Relaxed structures from a DFT study of a Si dangling bond (backed by three N) near the interface of Si3N4 on the polar faces of GaN

They can include metastable forms and reference structures, such as a clean host or a free molecule. Learned potentials proposed many of the starting structures, and made any amorphous part.

A reaction's end (FGa75H21N146Si50, net moment 1 μB), relaxed in r2SCAN:
293
Lattice="11.4786 0 0 -0.4415 11.4701 0 -0.2932 -0.2245 23.9293" pbc="T T T"
H 7.263 10.277 0.022
N 10.163 1.228 0.443
N 0.039 6.627 0.541
N 9.188 4.402 0.684
N 1.688 0.427 0.842
N 6.995 1.959 0.794
N 3.841 2.698 0.842
N 0.766 3.56 0.837
N 6.133 4.982 0.766
N 10.542 9.633 0.789
N 4.308 11.08 0.78
N 3.054 5.754 0.905
N 8.316 7.352 0.931
N 5.284 8.069 0.931
N 2.158 8.855 0.873
N 7.424 10.398 1.011
Ga 8.739 2.497 1.25
Ga 9.236 10.969 1.319
Ga 6.537 0.266 1.449
Ga 0.405 1.675 1.36
Ga 5.693 3.165 1.407
Ga 10.955 4.872 1.419
Ga 4.749 6.259 1.42
Ga 1.789 7.019 1.375
Ga 10.143 7.836 1.351
Ga 0.84 10.181 1.403
Ga 3.374 0.888 1.462
Ga 2.584 4.066 1.482
Ga 7.849 5.559 1.459
Ga 3.923 9.32 1.499
Ga 7.009 8.607 1.568
N 0.357 1.737 3.338
N 8.798 2.501 3.268
N 10.97 4.828 3.34
N 10.11 7.843 3.313
N 9.223 10.934 3.299
N 6.536 0.191 3.401
N 3.476 0.94 3.409
N 5.656 3.254 3.369
N 2.571 3.988 3.422
N 7.878 5.545 3.381
N 4.817 6.309 3.395
N 1.693 7.083 3.363
N 3.912 9.36 3.42
N 0.815 10.122 3.374
N 7.009 8.609 3.472
Ga 1.683 0.448 3.995
Ga 10.093 1.233 3.992
Ga 7.015 1.991 3.959
Ga 3.905 2.725 4.034
Ga 0.802 3.503 4.004
Ga 9.213 4.264 3.981
Ga 6.104 5.024 4.021
Ga 3.026 5.798 3.984
Ga -0.05 6.597 4.021
Ga 8.356 7.33 4.02
Ga 2.124 8.857 4.025
Ga 10.531 9.643 3.98
Ga 7.459 10.423 4.01
Ga 5.233 8.076 4.06
Ga 4.347 11.15 4.059
N 7.009 1.984 5.931
N 9.217 4.271 5.933
N 10.529 9.644 5.94
N 1.689 0.455 5.966
N 10.095 1.22 5.957
N 3.905 2.738 5.983
N 0.809 3.506 5.958
N 6.118 5.027 5.964
N 3.023 5.8 5.951
N -0.066 6.579 5.967
N 8.346 7.34 5.96
N 5.229 8.092 5.995
N 2.131 8.873 5.974
N 7.456 10.412 5.961
N 4.345 11.157 6.002
Ga 6.562 0.206 6.6
Ga 3.448 0.962 6.625
Ga 0.38 1.728 6.627
Ga 8.765 2.489 6.586
Ga 5.676 3.24 6.594
Ga 2.578 4.02 6.601
Ga 10.98 4.785 6.593
Ga 7.886 5.549 6.564
Ga 4.785 6.295 6.599
Ga 1.714 7.081 6.594
Ga 10.105 7.875 6.603
Ga 7.006 8.621 6.576
Ga 3.896 9.367 6.612
Ga 0.81 10.148 6.622
Ga 9.217 10.909 6.611
N 8.76 2.495 8.539
N 5.669 3.235 8.545
N 10.994 4.788 8.545
N 7.882 5.564 8.501
N 4.79 6.286 8.546
N 1.719 7.087 8.536
N 6.998 8.626 8.52
N 6.549 0.193 8.562
N 3.446 0.965 8.58
N 0.39 1.726 8.6
N 2.578 4.016 8.56
N 10.111 7.903 8.553
N 3.893 9.355 8.552
N 0.818 10.148 8.594
N 9.216 10.908 8.571
Ga 9.206 4.299 9.128
Ga -0.052 6.599 9.138
Ga 8.336 7.353 9.12
Ga 5.236 8.081 9.138
Ga 10.087 1.226 9.196
Ga 6.995 1.978 9.188
Ga 3.899 2.749 9.217
Ga 0.835 3.513 9.243
Ga 6.13 5.016 9.155
Ga 3.015 5.799 9.198
Ga 2.135 8.857 9.222
Ga 7.445 10.396 9.186
Ga 4.319 11.14 9.175
Ga 1.708 0.442 9.286
Ga 10.547 9.679 9.283
N 8.346 7.377 11.034
N 10.065 1.243 11.136
N 9.199 4.34 11.051
N 6.143 4.985 11.107
N 3.006 5.801 11.143
N -0.058 6.634 11.057
N 5.247 8.047 11.075
N 4.278 11.093 11.112
N 6.994 1.961 11.156
N 3.897 2.757 11.173
N 0.829 3.527 11.241
N 2.147 8.832 11.179
N 7.431 10.394 11.155
N 1.72 0.429 11.271
N 10.556 9.743 11.316
Ga 6.478 0.155 11.711
Ga 8.775 2.564 11.696
Ga 10.961 4.867 11.651
Ga 7.872 5.623 11.713
Ga 4.798 6.252 11.701
Ga 10.093 7.898 11.728
Ga 6.999 8.587 11.7
Ga 3.933 9.282 11.748
Ga 5.67 3.219 11.773
Ga 1.677 7.05 11.814
Ga 3.494 0.965 11.863
Ga 0.352 1.712 11.855
Ga 2.604 4.053 11.922
Ga 9.128 10.999 11.866
Ga 0.93 10.103 12.008
H 3.783 1.126 13.447
H 0.206 1.519 13.392
N 6.101 -0.011 13.541
N 8.946 2.95 13.548
N 10.793 5.199 13.583
N 8.081 5.775 13.629
N 5.013 6.102 13.598
N 9.998 7.82 13.625
N 6.984 8.282 13.59
N 1.403 7.124 13.738
N 4.06 8.679 13.741
N 2.95 4.275 13.797
N 9.024 -0.008 13.93
N 5.578 3.135 13.862
H -0.014 4.536 14.001
N 1.57 9.812 13.956
H 6.55 3.382 14.086
Si 9.149 4.572 14.078
Si 8.401 7.419 14.143
H 4.264 9.617 14.121
Si 5.496 7.609 14.191
Si -0.219 6.836 14.259
H 0.445 2.66 14.445
Si 4.556 4.649 14.351
Si 2.385 8.332 14.477
H 9.322 10.964 14.478
Si 5.589 1.324 14.562
Si 6.958 11.172 14.611
Si 8.832 1.712 14.706
N 0.55 3.396 15.149
Si 0.896 10.595 15.247
N 7.25 1.371 15.27
Si 2.174 3.904 15.264
N 1.522 0.802 15.501
N 9.2 4.325 15.745
N 10.67 10.643 15.671
N 3.367 2.735 15.843
N 8.469 7.857 15.849
N 4.652 0.452 15.898
N 10.093 1.832 15.906
N 5.695 7.645 15.903
N 6.588 10.171 15.921
N -0.39 6.784 16.008
N 4.707 4.832 16.083
Si 10.611 3.456 16.168
N 2.806 8.035 16.167
Si -0.103 0.803 16.274
Si 3.02 1.173 16.275
H 9.042 5.114 16.358
N 1.951 5.25 16.397
Si 7.04 8.586 16.433
Si 9.803 7.579 16.891
Si 4.378 7.921 16.9
N 1.288 10.023 16.89
Si 5.268 10.86 16.909
H 6.418 2.052 17.047
Si 4.538 3.34 16.972
Si 0.496 5.747 17.146
Si 3.447 5.391 17.203
Si -0.365 10.194 17.291
N 4.248 9.574 17.526
N 11.071 4.204 17.608
Si 2.511 9.16 17.593
N 5.697 2.358 17.708
H 6.802 6.042 17.836
N 2.593 1.346 17.925
N 10.297 8.914 17.93
N -0.141 0.314 17.998
N 9.39 6.429 18.081
N 4.066 6.694 18.102
N 7.098 8.771 18.144
N 6.851 0.119 18.166
N 3.501 3.996 18.193
H 2.029 0.612 18.326
H 8.75 2.131 18.634
N 0.59 6.749 18.575
Si 7.921 5.985 18.79
Si 2.666 2.731 18.926
Si 7.379 10.364 18.867
Si 10.06 3.882 19.046
Si 5.918 1.28 19.138
N 9.643 2.201 19.118
N 8.351 4.42 19.328
N 2.105 8.84 19.328
Si 10.367 0.683 19.415
Si 10.559 6.506 19.368
N 8.981 10.674 19.494
Si 10.102 9.292 19.631
Si 6.512 8.127 19.705
Si 4.271 6.289 19.836
N 4.973 -0.066 19.947
Si 1.59 7.254 19.926
N 1.294 3.017 19.96
N 3.809 2.31 20.115
N 10.926 4.971 20.07
N 5.423 4.916 20.196
N 2.55 5.846 20.24
N 7.495 6.858 20.243
N 4.901 7.948 20.239
N 9.886 7.77 20.307
N 6.652 9.762 20.308
N 6.392 2.475 20.359
Si 7.123 4.03 20.44
N 2.155 0.306 20.514
Si 1.124 4.648 20.608
N -0.033 9.888 20.58
Si 1.706 10.053 20.564
Si 3.78 0.76 20.782
Si 4.891 3.374 20.76
Si 4.816 9.759 20.771
N 10.993 0.929 21.131
Si 1.133 1.59 21.054
H -0.393 10.697 21.103
N 0.68 7.36 21.533
Si 8.691 7.368 21.469
H 0.126 8.214 21.486
N 3.135 9.818 21.686
Si 7.271 10.098 21.912
N 8.369 0.287 22.145
N 7.377 4.282 22.171
H 3.276 8.4 22.195
N 0.778 4.825 22.318
N 8.21 8.749 22.315
N 4.517 3.615 22.421
N 9.549 6.024 22.361
N 5.533 10.155 22.386
H 7.571 0.822 22.512
N 4.073 0.922 22.462
Si 9.81 1.256 22.503
N 1.678 2.292 22.537
N 10.132 3.029 22.52
Si -0.158 6.234 22.646
F 3.427 7.508 22.634
Si 8.978 4.391 22.837
Si 5.783 4.734 22.935
Si 0.388 3.349 23.045
Si 4.068 10.827 22.967
Si 3.424 2.39 23.053
H 10.186 9.396 23.696
H 7.96 7.274 23.85
H 4.968 7.856 23.838
H 1.921 8.594 23.784

A reaction's end (FGa75H21N146Si50, net moment 1 μB), relaxed in r2SCAN:
293
Lattice="11.4786 0 0 -0.4415 11.4701 0 -0.2932 -0.2245 23.9293" pbc="T T T"
H 7.236 10.301 0.009
N 10.161 1.231 0.425
N 0.034 6.631 0.525
N 9.18 4.402 0.671
N 1.685 0.434 0.817
N 6.987 1.966 0.773
N 3.833 2.719 0.823
N 0.76 3.569 0.823
N 6.132 4.967 0.761
N 3.054 5.78 0.826
N 2.169 8.86 0.816
N 10.535 9.635 0.767
N 4.3 11.092 0.768
N 8.292 7.355 0.91
N 5.256 8.088 0.891
N 7.413 10.405 0.997
Ga 8.734 2.489 1.25
Ga 10.119 7.845 1.34
Ga 9.229 10.974 1.31
Ga 6.529 0.275 1.443
Ga 0.391 1.666 1.353
Ga 5.693 3.152 1.423
Ga 10.937 4.873 1.419
Ga 4.821 6.281 1.428
Ga 1.718 7.082 1.394
Ga 0.829 10.191 1.378
Ga 3.369 0.89 1.45
Ga 2.553 4.013 1.486
Ga 7.86 5.56 1.461
Ga 3.915 9.352 1.492
Ga 7.001 8.623 1.557
N 0.356 1.742 3.325
N 8.79 2.504 3.261
N 10.963 4.829 3.334
N 1.702 7.077 3.33
N 10.105 7.846 3.299
N 0.813 10.12 3.348
N 9.217 10.938 3.287
N 6.529 0.198 3.392
N 3.469 0.951 3.395
N 5.649 3.258 3.367
N 2.57 4.019 3.39
N 7.867 5.551 3.374
N 4.791 6.307 3.357
N 3.904 9.366 3.405
N 6.996 8.611 3.456
Ga 1.678 0.449 3.991
Ga 10.087 1.236 3.988
Ga 7.014 1.992 3.969
Ga 3.901 2.73 4.034
Ga 0.791 3.507 4.003
Ga 9.204 4.263 3.986
Ga 6.101 5.025 4.022
Ga 3.019 5.806 4.021
Ga -0.063 6.598 4.014
Ga 8.35 7.337 4.019
Ga 2.12 8.869 4.023
Ga 10.526 9.648 3.975
Ga 7.455 10.429 4.008
Ga 5.224 8.088 4.055
Ga 4.343 11.162 4.057
N 7.005 1.987 5.933
N 9.213 4.275 5.933
N 10.529 9.647 5.932
N 1.688 0.456 5.957
N 10.093 1.224 5.95
N 3.898 2.744 5.975
N 0.812 3.509 5.95
N 6.11 5.035 5.955
N 3.021 5.804 5.957
N -0.063 6.582 5.954
N 8.342 7.343 5.955
N 5.224 8.091 5.982
N 2.128 8.872 5.963
N 7.452 10.414 5.956
N 4.341 11.159 5.995
Ga 6.559 0.208 6.604
Ga 3.444 0.964 6.626
Ga 0.378 1.729 6.627
Ga 8.763 2.491 6.589
Ga 5.672 3.244 6.597
Ga 2.574 4.019 6.614
Ga 10.979 4.788 6.593
Ga 7.884 5.553 6.567
Ga 4.786 6.301 6.611
Ga 1.707 7.088 6.603
Ga 10.103 7.878 6.601
Ga 7.004 8.625 6.577
Ga 3.893 9.371 6.612
Ga 0.807 10.151 6.624
Ga 9.215 10.912 6.61
N 8.759 2.497 8.54
N 5.666 3.239 8.545
N 10.994 4.791 8.543
N 7.879 5.566 8.501
N 1.718 7.09 8.539
N 10.11 7.904 8.549
N 6.996 8.627 8.519
N 3.892 9.357 8.55
N 6.547 0.195 8.563
N 3.446 0.969 8.579
N 0.39 1.728 8.599
N 2.577 4.019 8.565
N 4.788 6.29 8.55
N 0.82 10.151 8.595
N 9.216 10.91 8.569
Ga 9.206 4.301 9.129
Ga -0.055 6.601 9.141
Ga 8.335 7.355 9.121
Ga 5.236 8.085 9.144
Ga 10.087 1.227 9.198
Ga 6.994 1.979 9.19
Ga 3.899 2.75 9.222
Ga 0.832 3.513 9.247
Ga 6.13 5.018 9.161
Ga 3.013 5.801 9.204
Ga 2.135 8.861 9.226
Ga 7.446 10.397 9.188
Ga 4.319 11.142 9.177
Ga 1.708 0.445 9.291
Ga 10.547 9.68 9.284
N 8.348 7.377 11.037
N 10.067 1.243 11.139
N 9.2 4.341 11.054
N 6.145 4.987 11.11
N 3.008 5.802 11.148
N -0.056 6.635 11.06
N 5.249 8.048 11.079
N 4.279 11.094 11.114
N 6.996 1.96 11.159
N 3.9 2.758 11.177
N 0.83 3.528 11.244
N 2.15 8.832 11.183
N 7.435 10.393 11.156
N 1.727 0.432 11.281
N 10.56 9.744 11.319
Ga 6.481 0.153 11.71
Ga 8.777 2.564 11.699
Ga 10.963 4.868 11.653
Ga 7.874 5.624 11.715
Ga 4.8 6.252 11.704
Ga 10.096 7.9 11.73
Ga 7.003 8.588 11.703
Ga 5.674 3.22 11.776
Ga 1.678 7.051 11.816
Ga 3.935 9.283 11.752
Ga 3.501 0.967 11.865
Ga 0.352 1.713 11.858
Ga 2.605 4.053 11.924
Ga 9.132 10.999 11.867
Ga 0.932 10.104 12.011
H 0.203 1.53 13.397
N 6.102 -0.025 13.541
H 3.833 1.141 13.46
N 8.946 2.949 13.553
N 10.796 5.198 13.588
N 8.084 5.774 13.634
N 5.013 6.098 13.601
N 10.002 7.818 13.63
N 6.988 8.278 13.594
N 1.407 7.122 13.741
N 4.064 8.674 13.746
N 2.953 4.268 13.799
N 9.022 -0.007 13.939
N 5.58 3.134 13.861
H -0.011 4.533 14.003
N 1.577 9.811 13.961
H 6.552 3.376 14.091
Si 9.151 4.57 14.082
Si 8.406 7.416 14.146
H 4.269 9.613 14.124
Si 5.5 7.604 14.192
Si -0.214 6.834 14.262
H 0.441 2.657 14.448
Si 4.561 4.642 14.35
Si 5.571 1.312 14.549
Si 2.389 8.331 14.48
H 9.32 10.963 14.482
Si 6.956 11.171 14.615
Si 8.825 1.71 14.71
N 0.551 3.39 15.156
Si 0.898 10.592 15.249
N 7.24 1.368 15.268
Si 2.176 3.895 15.263
N 1.519 0.8 15.5
N 10.673 10.635 15.675
N 3.368 2.726 15.847
N 9.204 4.326 15.751
N 4.65 0.441 15.901
N 10.089 1.83 15.912
N 5.699 7.638 15.906
N 8.476 7.855 15.855
N 6.589 10.165 15.922
N -0.381 6.784 16.014
N 4.714 4.821 16.084
Si 10.611 3.453 16.173
N 2.807 8.034 16.171
Si -0.106 0.799 16.271
Si 3.019 1.164 16.275
H 9.05 5.119 16.358
N 1.957 5.244 16.395
Si 7.043 8.581 16.434
Si 9.812 7.581 16.893
Si 4.38 7.918 16.897
N 1.296 10.028 16.895
Si 5.272 10.854 16.909
H 6.416 2.041 17.045
Si 4.541 3.329 16.974
Si 0.506 5.744 17.147
Si 3.453 5.382 17.195
Si -0.357 10.193 17.295
N 4.255 9.567 17.53
N 11.075 4.203 17.614
Si 2.517 9.161 17.595
N 5.7 2.348 17.712
H 6.82 6.037 17.828
N 2.596 1.34 17.926
N 10.315 8.908 17.941
N -0.142 0.311 17.998
N 9.406 6.43 18.086
N 4.066 6.686 18.095
N 7.098 8.76 18.147
N 6.867 0.111 18.164
N 3.5 3.991 18.194
H 2.046 0.6 18.336
H 8.762 2.132 18.609
N 0.615 6.732 18.589
Si 7.934 5.988 18.787
Si 2.667 2.724 18.925
Si 7.383 10.352 18.872
Si 5.932 1.262 19.138
N 9.642 2.198 19.117
Si 10.068 3.878 19.051
N 8.36 4.423 19.336
N 2.111 8.843 19.331
Si 10.366 0.678 19.409
Si 10.574 6.505 19.369
N 8.987 10.663 19.501
Si 10.119 9.289 19.642
Si 6.508 8.123 19.708
Si 4.288 6.278 19.814
N 4.983 -0.064 19.94
Si 1.615 7.262 19.933
N 1.288 3.022 19.951
N 3.787 2.306 20.136
N 5.434 4.892 20.145
N 10.932 4.971 20.083
N 7.502 6.857 20.239
N 4.898 7.927 20.249
N 2.578 5.856 20.28
N 9.909 7.763 20.318
N 6.645 9.751 20.309
N 6.392 2.469 20.362
Si 7.107 4.035 20.416
N 2.147 0.311 20.503
Si 1.131 4.648 20.601
N -0.022 9.88 20.601
Si 1.722 10.057 20.577
Si 4.89 3.367 20.735
Si 3.779 0.737 20.784
Si 4.788 9.731 20.79
Si 1.131 1.591 21.039
N 10.992 0.932 21.122
H -0.381 10.693 21.117
Si 8.694 7.372 21.461
H 0.183 8.234 21.523
N 0.716 7.363 21.561
N 3.143 9.869 21.668
Si 7.266 10.093 21.907
N 8.365 0.284 22.134
N 7.36 4.297 22.168
N 0.804 4.834 22.33
N 8.213 8.747 22.312
N 4.51 3.643 22.408
N 9.546 6.019 22.354
N 5.534 10.142 22.394
H 7.567 0.821 22.497
N 4.088 0.932 22.462
Si 9.811 1.248 22.489
N 1.677 2.3 22.524
N 10.128 3.035 22.506
Si -0.169 6.239 22.631
F 5.452 6.18 22.602
Si 8.974 4.393 22.83
Si 4.055 10.818 22.948
Si 3.425 2.386 23.029
Si 0.376 3.344 23.028
Si 5.816 4.648 22.957
H 2.723 5.516 23.733
H 1.926 8.639 23.722
H 10.168 9.397 23.675
H 7.938 7.287 23.828
H 5.017 7.908 23.801

A reaction's end (FGa75H21N146Si50, net moment 1 μB), relaxed in r2SCAN:
293
Lattice="11.4786 0 0 -0.4415 11.4701 0 -0.2932 -0.2245 23.9293" pbc="T T T"
H 7.235 10.271 0.011
N 10.156 1.233 0.437
N 0.036 6.629 0.549
N 9.186 4.407 0.686
N 1.683 0.431 0.841
N 6.985 1.97 0.8
N 3.832 2.705 0.844
N 0.764 3.566 0.838
N 6.133 4.971 0.776
N 2.161 8.858 0.839
N 10.533 9.634 0.781
N 4.302 11.086 0.781
N 3.056 5.772 0.867
N 8.308 7.356 0.945
N 5.235 8.088 0.962
N 7.412 10.393 0.999
Ga 8.736 2.497 1.249
Ga 9.226 10.967 1.307
Ga 6.53 0.266 1.439
Ga 0.398 1.677 1.357
Ga 5.677 3.152 1.439
Ga 10.954 4.876 1.422
Ga 4.743 6.263 1.429
Ga 1.785 7.029 1.37
Ga 10.137 7.842 1.353
Ga 0.831 10.182 1.381
Ga 3.369 0.891 1.461
Ga 2.58 4.082 1.47
Ga 7.853 5.561 1.471
Ga 3.899 9.349 1.52
Ga 6.99 8.609 1.572
N 0.353 1.741 3.335
N 8.793 2.504 3.268
N 10.966 4.832 3.341
N 10.106 7.845 3.315
N 9.215 10.938 3.292
N 6.531 0.195 3.397
N 3.471 0.946 3.409
N 5.649 3.256 3.384
N 2.568 4.001 3.411
N 7.873 5.547 3.388
N 4.812 6.31 3.396
N 1.693 7.089 3.356
N 3.9 9.369 3.435
N 0.809 10.123 3.36
N 7.002 8.611 3.475
Ga 1.677 0.448 3.988
Ga 10.089 1.235 3.989
Ga 7.013 1.99 3.964
Ga 3.893 2.731 4.037
Ga 0.8 3.507 4
Ga 9.21 4.264 3.985
Ga 6.101 5.028 4.03
Ga 3.021 5.804 3.991
Ga -0.053 6.601 4.019
Ga 8.352 7.334 4.022
Ga 2.113 8.863 4.03
Ga 10.526 9.648 3.974
Ga 7.454 10.428 4.008
Ga 5.225 8.083 4.062
Ga 4.343 11.16 4.064
N 7.006 1.986 5.933
N 9.214 4.273 5.935
N 10.525 9.648 5.935
N 1.685 0.456 5.961
N 10.091 1.223 5.954
N 3.899 2.742 5.984
N 0.807 3.509 5.955
N 6.114 5.031 5.968
N 3.019 5.804 5.953
N -0.068 6.582 5.965
N 8.342 7.343 5.962
N 5.224 8.094 5.995
N 2.125 8.875 5.976
N 7.452 10.415 5.96
N 4.342 11.161 6.005
Ga 6.559 0.208 6.603
Ga 3.442 0.964 6.626
Ga 0.377 1.73 6.625
Ga 8.762 2.491 6.587
Ga 5.672 3.241 6.595
Ga 2.573 4.023 6.604
Ga 10.978 4.787 6.593
Ga 7.884 5.551 6.567
Ga 4.782 6.299 6.603
Ga 1.71 7.085 6.598
Ga 10.102 7.878 6.603
Ga 7.002 8.624 6.577
Ga 3.892 9.371 6.613
Ga 0.804 10.152 6.623
Ga 9.214 10.911 6.61
N 8.759 2.497 8.539
N 5.666 3.236 8.545
N 10.992 4.79 8.544
N 7.88 5.565 8.502
N 4.788 6.288 8.549
N 1.716 7.088 8.538
N 6.996 8.627 8.52
N 6.547 0.194 8.563
N 3.443 0.967 8.579
N 0.388 1.728 8.597
N 2.576 4.018 8.561
N 10.109 7.905 8.551
N 3.891 9.357 8.552
N 0.815 10.15 8.594
N 9.214 10.909 8.57
Ga 9.205 4.3 9.129
Ga -0.055 6.601 9.139
Ga 8.334 7.354 9.121
Ga 5.234 8.083 9.14
Ga 10.085 1.227 9.196
Ga 6.993 1.979 9.19
Ga 3.896 2.75 9.218
Ga 0.832 3.513 9.243
Ga 6.128 5.017 9.158
Ga 3.012 5.8 9.2
Ga 2.133 8.86 9.223
Ga 7.444 10.397 9.188
Ga 4.317 11.141 9.176
Ga 1.705 0.443 9.286
Ga 10.545 9.68 9.285
N 8.346 7.377 11.035
N 10.064 1.243 11.136
N 9.198 4.341 11.052
N 6.142 4.985 11.108
N 3.006 5.802 11.144
N -0.059 6.635 11.057
N 5.246 8.047 11.075
N 4.277 11.094 11.112
N 6.994 1.961 11.156
N 3.897 2.757 11.171
N 0.827 3.527 11.24
N 2.146 8.833 11.179
N 7.431 10.394 11.155
N 1.718 0.429 11.269
N 10.555 9.743 11.317
Ga 6.477 0.155 11.711
Ga 8.774 2.565 11.698
Ga 10.961 4.868 11.653
Ga 7.872 5.623 11.715
Ga 4.798 6.252 11.703
Ga 10.093 7.898 11.73
Ga 6.999 8.587 11.701
Ga 3.933 9.283 11.75
Ga 5.669 3.218 11.774
Ga 1.676 7.05 11.814
Ga 3.491 0.965 11.864
Ga 0.35 1.712 11.854
Ga 2.604 4.052 11.921
Ga 9.127 11 11.868
Ga 0.929 10.103 12.01
H 3.774 1.122 13.445
H 0.203 1.518 13.391
N 6.104 -0.011 13.541
N 8.947 2.95 13.549
N 10.795 5.199 13.584
N 8.083 5.775 13.631
N 5.013 6.1 13.598
N 10 7.819 13.626
N 6.986 8.28 13.59
N 1.405 7.123 13.736
N 4.061 8.678 13.74
N 2.954 4.269 13.794
N 9.028 -0.01 13.929
N 5.581 3.131 13.86
H -0.013 4.534 14.002
N 1.568 9.811 13.955
H 6.553 3.378 14.083
Si 9.151 4.572 14.081
Si 8.404 7.418 14.146
H 4.266 9.615 14.123
Si 5.498 7.607 14.191
Si 4.559 4.644 14.35
Si -0.215 6.835 14.261
H 0.444 2.655 14.445
Si 2.385 8.332 14.477
H 9.326 10.962 14.479
Si 5.595 1.321 14.566
Si 6.961 11.168 14.611
Si 8.835 1.71 14.707
N 0.551 3.393 15.146
Si 0.895 10.593 15.248
N 7.255 1.368 15.271
Si 2.176 3.896 15.259
N 1.522 0.801 15.497
N 9.205 4.326 15.748
N 10.671 10.64 15.674
N 3.368 2.73 15.843
N 4.656 0.45 15.897
N 10.096 1.832 15.906
N 5.697 7.642 15.902
N 8.474 7.856 15.852
N 6.59 10.167 15.918
N -0.381 6.786 16.01
N 4.714 4.823 16.08
Si 10.615 3.455 16.17
N 2.804 8.035 16.165
Si -0.101 0.801 16.275
Si 3.02 1.168 16.273
H 9.049 5.116 16.361
N 1.957 5.244 16.389
Si 7.042 8.583 16.435
Si 9.812 7.584 16.893
Si 4.377 7.921 16.893
N 1.292 10.026 16.89
Si 5.273 10.856 16.91
Si 4.541 3.332 16.972
H 6.426 2.052 17.05
Si 0.508 5.746 17.145
Si 3.451 5.383 17.193
Si -0.361 10.196 17.296
N 4.249 9.571 17.521
N 11.079 4.203 17.609
Si 2.512 9.162 17.597
N 5.701 2.353 17.708
N 2.594 1.345 17.922
H 6.812 6.053 17.86
N 10.309 8.912 17.938
N -0.137 0.317 17.998
N 9.406 6.425 18.077
N 4.065 6.688 18.088
N 7.095 8.767 18.144
N 6.86 0.114 18.161
N 3.505 3.994 18.195
H 2.048 0.604 18.336
H 8.753 2.134 18.628
N 0.618 6.736 18.581
Si 7.939 6.002 18.805
Si 2.672 2.724 18.929
Si 7.381 10.358 18.869
Si 10.068 3.881 19.048
Si 5.919 1.265 19.137
N 9.643 2.202 19.114
N 8.361 4.43 19.339
N 2.107 8.845 19.331
Si 10.367 0.682 19.413
Si 10.578 6.5 19.358
N 8.987 10.671 19.488
Si 10.118 9.293 19.647
Si 6.51 8.129 19.709
Si 4.276 6.287 19.811
N 4.983 -0.065 19.942
Si 1.608 7.265 19.941
N 1.301 3.023 19.962
N 3.808 2.294 20.118
N 10.933 4.97 20.075
N 5.43 4.913 20.193
N 7.524 6.885 20.249
N 4.892 7.935 20.227
N 2.572 5.859 20.272
N 9.932 7.757 20.302
N 6.65 9.756 20.312
N 6.396 2.473 20.352
Si 7.124 4.026 20.43
N 2.148 0.313 20.507
Si 1.129 4.65 20.611
N -0.019 9.888 20.597
Si 1.726 10.057 20.582
Si 4.892 3.362 20.74
Si 3.781 0.732 20.793
Si 4.801 9.739 20.798
Si 1.132 1.592 21.049
N 10.991 0.941 21.129
H -0.383 10.689 21.126
Si 8.727 7.42 21.47
H 0.174 8.232 21.526
N 0.717 7.369 21.569
N 3.155 9.867 21.669
Si 7.304 10.14 21.896
N 8.357 0.343 22.112
N 7.383 4.251 22.179
N 0.782 4.831 22.322
N 8.375 8.881 22.256
H 7.548 0.889 22.426
N 4.517 3.58 22.414
N 9.549 6.041 22.369
N 5.556 10.172 22.392
N 4.072 0.919 22.473
Si 9.807 1.274 22.49
N 1.673 2.293 22.538
N 10.137 3.043 22.522
H 5.784 6.434 22.468
F 6.231 7.32 22.627
Si -0.154 6.241 22.653
Si 8.989 4.403 22.84
Si 0.388 3.354 23.045
Si 5.809 4.576 22.972
Si 4.066 10.813 22.957
Si 3.411 2.369 23.055
H 1.936 8.632 23.747
H 10.14 9.386 23.688
H 7.939 7.236 23.864
H 5.006 7.924 23.876
